Relaxed structures: Im-3m Li(100) on Fm-3m Co2MnSi(111)

8 cells of Li(100) on 7 of Co2MnSi(111), with [010] along [1-21]; the film is strained by −0.7% and −1.8% in the plane and +2.4% along its normal. The learned potential PET-MAD placed the film on the substrate, for up to three pairs of terminations. DFT then relaxed up to 6 Å on each side of the interface, with the rest of the substrate held and the rest of the film rigid, and the same atoms of each slab alone.

The interface (Co56Li56Mn28Si28), relaxed in r2SCAN+rVV10:
168
Lattice="0 6.8255 0 -13.7925 -3.4128 0 0 0 38.4" pbc="T T F"
Si -11.822 -2.275 7.673
Si -9.852 1.138 7.673
Si -5.911 1.138 7.673
Si -1.97 1.138 7.673
Si -7.881 4.55 7.673
Si -3.941 4.55 7.673
Si 0 4.55 7.673
Co -9.852 -1.138 8.477
Co -5.911 -1.138 8.477
Co -11.822 2.275 8.477
Co -7.881 2.275 8.477
Co -3.941 2.275 8.477
Co 0 2.275 8.477
Co -1.97 5.688 8.477
Mn -11.822 0 9.281
Mn -7.881 0 9.281
Mn -3.941 0 9.281
Mn 0 0 9.281
Mn -9.852 3.413 9.281
Mn -5.911 3.413 9.281
Mn -1.97 3.413 9.281
Co -11.822 -2.275 10.086
Co -9.852 1.138 10.086
Co -5.911 1.138 10.086
Co -1.97 1.138 10.086
Co -7.881 4.55 10.086
Co -3.941 4.55 10.086
Co 0 4.55 10.086
Si -9.852 -1.138 10.89
Si -5.911 -1.138 10.89
Si -11.822 2.275 10.89
Si -7.881 2.275 10.89
Si -3.941 2.275 10.89
Si 0 2.275 10.89
Si -1.97 5.688 10.89
Co -11.822 0 11.695
Co -7.881 0 11.695
Co -3.941 0 11.695
Co 0 0 11.695
Co -9.852 3.413 11.695
Co -5.911 3.413 11.695
Co -1.97 3.413 11.695
Mn -11.822 -2.275 12.499
Mn -9.852 1.138 12.499
Mn -5.911 1.138 12.499
Mn -1.97 1.138 12.499
Mn -7.881 4.55 12.499
Mn -3.941 4.55 12.499
Mn 0 4.55 12.499
Co -9.852 -1.138 13.303
Co -5.911 -1.138 13.303
Co -11.822 2.275 13.303
Co -7.881 2.275 13.303
Co -3.941 2.275 13.303
Co 0 2.275 13.303
Co -1.97 5.688 13.303
Si -11.822 0 14.108
Si -7.881 0 14.108
Si -3.941 0 14.108
Si 0 0 14.108
Si -9.852 3.413 14.108
Si -5.911 3.413 14.108
Si -1.97 3.413 14.108
Co -11.821 -2.278 14.915
Co -9.851 1.138 14.913
Co -5.912 1.136 14.918
Co -1.972 1.134 14.917
Co -7.88 4.55 14.914
Co -3.941 4.551 14.914
Co 0 4.551 14.912
Mn -9.848 -1.136 15.71
Mn -5.912 -1.141 15.716
Mn -11.823 2.271 15.713
Mn -7.881 2.276 15.716
Mn -3.943 2.278 15.713
Mn -0.002 2.275 15.709
Mn -1.97 5.681 15.716
Co -11.821 -0.004 16.498
Co -7.88 0.002 16.507
Co -3.941 0.001 16.494
Co -0.002 0 16.505
Co -9.854 3.414 16.5
Co -5.912 3.412 16.511
Co -1.971 3.408 16.509
Si -11.824 -2.277 17.333
Si -9.848 1.139 17.341
Si -5.913 1.139 17.346
Si -1.97 1.136 17.339
Si -7.882 4.549 17.341
Si 0.001 4.545 17.338
Si -3.943 4.548 17.35
Co -9.848 -1.138 18.091
Co -5.917 -1.141 18.103
Co -11.824 2.27 18.098
Co -7.882 2.279 18.105
Co -3.942 2.276 18.102
Co 0.001 2.271 18.096
Co -1.968 5.68 18.102
Mn -11.805 -0.006 18.902
Mn -7.886 0.008 18.928
Mn -3.944 -0.008 18.887
Mn -9.864 3.412 18.91
Mn -5.909 3.418 18.937
Mn -1.972 3.411 18.929
Mn -0.001 6.818 18.924
Co -11.844 -2.267 19.711
Co -13.744 1.089 19.711
Co -5.882 1.126 19.734
Co -2.004 1.127 19.719
Co -9.838 1.154 19.731
Co -7.927 4.545 19.716
Co -3.935 4.565 19.75
Li -9.963 -1.17 20.602
Li -6.078 -1.119 20.628
Li -11.78 2.259 20.614
Li -1.774 5.679 20.608
Li -3.936 2.233 20.673
Li -0.082 2.248 20.66
Li -7.762 2.288 20.655
Li -3.889 -0.308 21.582
Li -11.991 0.035 21.916
Li -9.567 3.476 21.922
Li -8.531 0.196 22.01
Li -2.114 3.54 21.964
Li -5.711 3.606 21.993
Li -12.616 -2.924 22.279
Li -1.713 0.731 22.495
Li -5.881 0.814 22.567
Li -0.278 5.171 23.511
Li -7.317 -1.597 23.742
Li -10.7 1.8 23.828
Li -10.619 -1.484 23.933
Li -3.824 5.232 23.864
Li -3.79 2.049 23.984
Li -7.553 2.188 24.031
Li -0.206 2.23 24.098
Li -12.435 0.268 25.661
Li -8.987 0.268 25.661
Li -5.539 0.268 25.661
Li -2.091 0.268 25.661
Li -12.435 3.681 25.661
Li -8.987 3.681 25.661
Li -5.539 3.681 25.661
Li -2.091 3.681 25.661
Li -10.712 -1.434 27.385
Li -7.264 -1.434 27.385
Li -10.712 1.979 27.385
Li -7.264 1.979 27.385
Li -3.815 1.979 27.385
Li -0.367 1.979 27.385
Li -3.815 5.392 27.385
Li -0.367 5.392 27.385
Li -12.434 0.28 29.114
Li -8.986 0.28 29.114
Li -5.538 0.28 29.114
Li -2.09 0.28 29.114
Li -12.434 3.692 29.114
Li -8.986 3.692 29.114
Li -5.538 3.692 29.114
Li -2.09 3.692 29.114
Li -10.711 -1.424 31.004
Li -7.263 -1.424 31.004
Li -10.711 1.988 31.004
Li -7.263 1.988 31.004
Li -3.814 1.988 31.004
Li -0.366 1.988 31.004
Li -3.814 5.401 31.004
Li -0.366 5.401 31.004

The strained slab of Im-3m Li(100) alone (Li56), relaxed in r2SCAN+rVV10:
56
Lattice="0 6.8255 0 -13.7925 -3.4128 0 0 0 24" pbc="T T F"
Li -10.728 -1.513 6.709
Li -7.272 -1.505 6.688
Li -10.7 1.904 6.698
Li -7.243 1.908 6.7
Li -3.807 1.907 6.697
Li -0.374 1.91 6.679
Li -3.814 5.318 6.677
Li -0.36 5.319 6.66
Li -12.456 0.205 8.57
Li -8.979 0.191 8.581
Li -5.532 0.187 8.573
Li -2.077 0.184 8.565
Li -12.453 3.602 8.568
Li -8.978 3.61 8.577
Li -5.53 3.621 8.574
Li -2.078 3.621 8.566
Li -10.72 -1.518 10.28
Li -7.259 -1.515 10.3
Li -10.708 1.897 10.284
Li -7.254 1.896 10.29
Li -3.804 1.896 10.279
Li -0.369 1.897 10.293
Li -3.807 5.309 10.299
Li -0.365 5.313 10.311
Li -12.432 0.186 11.997
Li -8.984 0.186 11.997
Li -5.536 0.186 11.997
Li -2.088 0.186 11.997
Li -12.432 3.599 11.997
Li -8.984 3.599 11.997
Li -5.536 3.599 11.997
Li -2.088 3.599 11.997
Li -10.709 -1.516 13.721
Li -7.261 -1.516 13.721
Li -10.709 1.897 13.721
Li -7.261 1.897 13.721
Li -3.813 1.897 13.721
Li -0.365 1.897 13.721
Li -3.813 5.31 13.721
Li -0.365 5.31 13.721
Li -12.432 0.198 15.451
Li -8.984 0.198 15.451
Li -5.535 0.198 15.451
Li -2.087 0.198 15.451
Li -12.432 3.61 15.451
Li -8.984 3.61 15.451
Li -5.535 3.61 15.451
Li -2.087 3.61 15.451
Li -10.708 -1.506 17.34
Li -7.26 -1.506 17.34
Li -10.708 1.906 17.34
Li -7.26 1.906 17.34
Li -3.812 1.906 17.34
Li -0.364 1.906 17.34
Li -3.812 5.319 17.34
Li -0.364 5.319 17.34

The interface (Co56Li56Mn28Si28), relaxed in r2SCAN+rVV10:
168
Lattice="0 6.8255 0 -13.7925 -3.4128 0 0 0 38.4" pbc="T T F"
Co -11.822 -2.275 7.432
Co -9.852 1.138 7.432
Co -5.911 1.138 7.432
Co -1.97 1.138 7.432
Co -7.881 4.55 7.432
Co -3.941 4.55 7.432
Co 0 4.55 7.432
Mn -9.852 -1.138 8.236
Mn -5.911 -1.138 8.236
Mn -11.822 2.275 8.236
Mn -7.881 2.275 8.236
Mn -3.941 2.275 8.236
Mn 0 2.275 8.236
Mn -1.97 5.688 8.236
Co -11.822 0 9.041
Co -7.881 0 9.041
Co -3.941 0 9.041
Co 0 0 9.041
Co -9.852 3.413 9.041
Co -5.911 3.413 9.041
Co -1.97 3.413 9.041
Si -11.822 -2.275 9.845
Si -9.852 1.138 9.845
Si -5.911 1.138 9.845
Si -1.97 1.138 9.845
Si -7.881 4.55 9.845
Si -3.941 4.55 9.845
Si 0 4.55 9.845
Co -9.852 -1.138 10.65
Co -5.911 -1.138 10.65
Co -11.822 2.275 10.65
Co -7.881 2.275 10.65
Co -3.941 2.275 10.65
Co 0 2.275 10.65
Co -1.97 5.688 10.65
Mn -11.822 0 11.454
Mn -7.881 0 11.454
Mn -3.941 0 11.454
Mn 0 0 11.454
Mn -9.852 3.413 11.454
Mn -5.911 3.413 11.454
Mn -1.97 3.413 11.454
Co -11.822 -2.275 12.258
Co -9.852 1.138 12.258
Co -5.911 1.138 12.258
Co -1.97 1.138 12.258
Co -7.881 4.55 12.258
Co -3.941 4.55 12.258
Co 0 4.55 12.258
Si -9.852 -1.138 13.063
Si -5.911 -1.138 13.063
Si -11.822 2.275 13.063
Si -7.881 2.275 13.063
Si -3.941 2.275 13.063
Si 0 2.275 13.063
Si -1.97 5.688 13.063
Co -11.822 0 13.867
Co -7.881 0 13.867
Co -3.941 0 13.867
Co 0 0 13.867
Co -9.852 3.413 13.867
Co -5.911 3.413 13.867
Co -1.97 3.413 13.867
Mn -11.821 -2.275 14.657
Mn -9.853 1.138 14.657
Mn -5.913 1.135 14.66
Mn -1.969 1.135 14.66
Mn -7.881 4.551 14.665
Mn -3.941 4.551 14.661
Mn -0.001 4.551 14.665
Co -9.854 -1.137 15.489
Co -5.913 -1.142 15.505
Co -11.82 2.276 15.489
Co -7.883 2.275 15.486
Co -3.941 2.274 15.481
Co 0.001 2.275 15.486
Co -1.969 5.683 15.505
Si -11.825 0.005 16.288
Si -7.881 -0.003 16.278
Si -3.941 -0.006 16.265
Si -9.849 3.418 16.288
Si -5.912 3.411 16.286
Si -1.97 3.411 16.287
Si 0 6.822 16.279
Co -11.816 -2.269 17.039
Co -9.858 1.144 17.038
Co -5.918 1.125 17.042
Co -1.963 1.126 17.042
Co -3.941 4.553 17.045
Co -7.882 4.554 17.059
Co 0 4.554 17.059
Mn -7.883 2.282 17.943
Mn -3.941 2.272 17.928
Mn 0 2.283 17.943
Mn -5.922 -1.153 18.039
Mn -9.862 -1.131 17.958
Mn -11.814 2.281 17.958
Mn -1.961 5.672 18.038
Co -13.776 -3.399 18.717
Co -7.901 0.013 18.715
Co -3.941 0.006 18.659
Co -11.828 0.015 18.789
Co -9.849 3.428 18.79
Co -5.909 3.378 18.756
Co -1.976 3.378 18.755
Si -11.847 -2.26 19.317
Si -5.888 1.094 19.333
Si -1.997 1.095 19.334
Si -9.83 1.155 19.316
Si -3.942 4.544 19.314
Si -7.882 4.551 19.349
Si -0.004 4.551 19.349
Li -10.035 -1.041 20.524
Li -7.791 2.253 20.497
Li -3.944 2.293 20.498
Li -0.093 2.257 20.496
Li -11.645 2.365 20.526
Li -7.282 -0.435 21.029
Li -3.967 -0.376 21.029
Li -0.617 6.384 21.026
Li -5.806 4.104 21.339
Li -2.092 4.11 21.343
Li -12.564 0.559 22.011
Li -9.157 3.946 21.977
Li -12.222 -2.431 22.259
Li -9.474 0.978 22.262
Li -5.749 1.264 22.44
Li -2.141 1.259 22.421
Li -3.949 -0.849 23.84
Li -7.412 -0.924 23.863
Li -3.943 2.883 23.894
Li -0.495 5.911 23.873
Li -7.526 2.642 24.022
Li -0.388 2.64 24.028
Li -10.724 -0.866 24.073
Li -10.972 2.547 24.077
Li -12.572 -2.526 25.759
Li -12.572 0.887 25.759
Li -9.124 0.887 25.759
Li -5.676 0.887 25.759
Li -2.228 0.887 25.759
Li -9.124 4.3 25.759
Li -5.676 4.3 25.759
Li -2.228 4.3 25.759
Li -10.849 -0.815 27.484
Li -7.401 -0.815 27.484
Li -3.953 -0.815 27.484
Li -10.849 2.598 27.484
Li -7.401 2.598 27.484
Li -3.953 2.598 27.484
Li -0.505 2.598 27.484
Li -0.505 6.011 27.484
Li -12.572 -2.514 29.213
Li -12.572 0.899 29.213
Li -9.124 0.899 29.213
Li -5.675 0.898 29.213
Li -2.227 0.898 29.213
Li -9.124 4.311 29.213
Li -5.675 4.311 29.213
Li -2.227 4.311 29.213
Li -10.848 -0.805 31.102
Li -7.4 -0.805 31.102
Li -3.952 -0.805 31.102
Li -10.848 2.607 31.102
Li -7.4 2.607 31.102
Li -3.952 2.607 31.102
Li -0.504 2.607 31.102
Li -0.504 6.02 31.102

The interface (Co56Li56Mn28Si28), relaxed in r2SCAN+rVV10:
168
Lattice="0 6.8255 0 -13.7925 -3.4128 0 0 0 38.4" pbc="T T F"
Co -11.822 0 7.415
Co -7.881 0 7.415
Co -3.941 0 7.415
Co 0 0 7.415
Co -9.852 3.413 7.415
Co -5.911 3.413 7.415
Co -1.97 3.413 7.415
Si -11.822 -2.275 8.219
Si -9.852 1.138 8.219
Si -5.911 1.138 8.219
Si -1.97 1.138 8.219
Si -7.881 4.55 8.219
Si -3.941 4.55 8.219
Si 0 4.55 8.219
Co -9.852 -1.138 9.023
Co -5.911 -1.138 9.023
Co -11.822 2.275 9.023
Co -7.881 2.275 9.023
Co -3.941 2.275 9.023
Co 0 2.275 9.023
Co -1.97 5.688 9.023
Mn -11.822 0 9.828
Mn -7.881 0 9.828
Mn -3.941 0 9.828
Mn 0 0 9.828
Mn -9.852 3.413 9.828
Mn -5.911 3.413 9.828
Mn -1.97 3.413 9.828
Co -11.822 -2.275 10.632
Co -9.852 1.138 10.632
Co -5.911 1.138 10.632
Co -1.97 1.138 10.632
Co -7.881 4.55 10.632
Co -3.941 4.55 10.632
Co 0 4.55 10.632
Si -9.852 -1.138 11.437
Si -5.911 -1.138 11.437
Si -11.822 2.275 11.437
Si -7.881 2.275 11.437
Si -3.941 2.275 11.437
Si 0 2.275 11.437
Si -1.97 5.688 11.437
Co -11.822 0 12.241
Co -7.881 0 12.241
Co -3.941 0 12.241
Co 0 0 12.241
Co -9.852 3.413 12.241
Co -5.911 3.413 12.241
Co -1.97 3.413 12.241
Mn -11.822 -2.275 13.045
Mn -9.852 1.138 13.045
Mn -5.911 1.138 13.045
Mn -1.97 1.138 13.045
Mn -7.881 4.55 13.045
Mn -3.941 4.55 13.045
Mn 0 4.55 13.045
Co -9.852 -1.138 13.85
Co -5.911 -1.138 13.85
Co -11.822 2.275 13.85
Co -7.881 2.275 13.85
Co -3.941 2.275 13.85
Co 0 2.275 13.85
Co -1.97 5.688 13.85
Si -11.825 0 14.648
Si -7.88 0 14.648
Si -3.94 0.002 14.655
Si -0.002 -0.001 14.654
Si -9.852 3.412 14.655
Si -5.909 3.412 14.654
Si -1.971 3.415 14.655
Co -11.823 -2.273 15.455
Co -9.852 1.133 15.458
Co -5.907 1.137 15.463
Co -1.97 1.142 15.459
Co -0.004 4.55 15.463
Co -7.879 4.552 15.455
Co -3.939 4.554 15.46
Mn -11.826 2.275 16.227
Mn -7.878 2.274 16.227
Mn -9.851 -1.143 16.256
Mn -5.91 -1.136 16.258
Mn -3.939 2.28 16.257
Mn 0 2.277 16.26
Mn -1.972 5.694 16.256
Co -11.822 0.003 17.032
Co -7.88 0.002 17.032
Co -0.001 0 17.046
Co -9.852 3.402 17.041
Co -5.91 3.412 17.045
Co -3.947 0.009 17.052
Co -1.963 3.423 17.052
Si -11.806 -2.273 17.898
Si -9.851 1.11 17.924
Si -1.96 1.145 17.914
Si -7.897 4.551 17.899
Si -3.951 4.558 17.915
Si -5.897 1.141 17.973
Si -0.013 4.554 17.975
Co -9.852 -1.172 18.635
Co -13.769 -1.147 18.637
Co -5.935 -1.148 18.635
Co -11.817 2.279 18.552
Co -7.883 2.278 18.552
Co -3.93 2.297 18.625
Co -1.981 5.71 18.623
Mn -3.968 0.01 19.446
Mn -11.82 0.059 19.407
Mn -7.885 0.059 19.407
Mn -13.723 3.38 19.45
Mn -5.977 3.378 19.45
Mn -1.945 3.421 19.445
Mn -9.849 3.255 19.484
Li -11.716 -2.198 20.508
Li -1.89 1.161 20.531
Li -7.98 4.629 20.509
Li -4.016 4.577 20.535
Li -4.637 1.869 21.067
Li -11.842 1.976 21.131
Li -7.854 1.976 21.132
Li -1.251 5.272 21.063
Li -9.85 -0.244 21.423
Li -13.647 -0.506 21.458
Li -6.051 -0.494 21.458
Li -13.509 -3.203 22.536
Li -3.108 -0.235 22.51
Li -2.785 3.179 22.52
Li -9.847 3.506 22.497
Li -6.186 3.622 22.538
Li -11.623 -1.548 23.944
Li -8.074 -1.545 23.94
Li -11.603 1.526 23.982
Li -8.1 1.525 23.984
Li -4.816 1.518 24.106
Li -1.088 4.937 24.11
Li -1.319 1.585 24.265
Li -4.584 5.008 24.261
Li -13.299 -0.095 25.899
Li -9.85 -0.095 25.899
Li -6.402 -0.095 25.899
Li -2.954 -0.095 25.899
Li -13.299 3.318 25.899
Li -9.85 3.318 25.899
Li -6.402 3.318 25.899
Li -2.954 3.318 25.899
Li -11.575 -1.797 27.623
Li -8.127 -1.797 27.623
Li -11.575 1.616 27.623
Li -8.127 1.616 27.623
Li -4.679 1.616 27.623
Li -1.231 1.616 27.623
Li -4.679 5.029 27.623
Li -1.231 5.029 27.623
Li -13.298 -0.083 29.353
Li -9.85 -0.083 29.353
Li -6.402 -0.083 29.353
Li -2.954 -0.084 29.353
Li -13.298 3.329 29.353
Li -9.85 3.329 29.353
Li -6.402 3.329 29.353
Li -2.954 3.329 29.353
Li -11.574 -1.787 31.242
Li -8.126 -1.787 31.242
Li -11.574 1.625 31.242
Li -8.126 1.625 31.242
Li -4.678 1.625 31.242
Li -1.23 1.625 31.242
Li -4.678 5.038 31.242
Li -1.23 5.038 31.242
